Relaxed point defects in Zr2Ni2Sn (P4/mbm)

Each is one defect in a periodic cell, named by the atoms that it adds and removes. Nearby atoms may have rearranged, and its site needn't be the most stable one. Unless it was free, the lattice is the bulk crystal's, which may come from another functional.

One interstitial H atom (HNi8Sn4Zr8), relaxed in r2SCAN with the lattice free:
21
Lattice="0 0 -6.8726 -7.0728 0.007 17.1814 -0.007 7.0734 -17.1814" pbc="T T T"
Zr -2.258 5.93 -15.492
Ni -0.775 4.454 -13.87
Zr -2.182 5.868 -12.055
Ni -4.306 6.224 -10.363
Ni -0.775 4.454 -10.241
Zr -1.073 2.345 -8.619
Sn -3.425 3.569 -6.914
Ni -4.306 6.224 -6.875
Zr -1.129 2.399 -5.183
Sn -3.425 3.569 -3.451
Zr -5.783 4.823 -1.746
Ni -2.537 0.913 -0.029
Zr -4.63 1.237 1.69
Zr -5.746 4.752 1.69
Ni -2.537 0.913 3.408
Ni -6.081 2.694 3.41
Zr -4.574 1.196 5.126
H -6.083 2.704 5.126
Ni -6.081 2.694 6.842
Sn -6.955 0.038 10.3
Sn -6.955 0.038 13.698
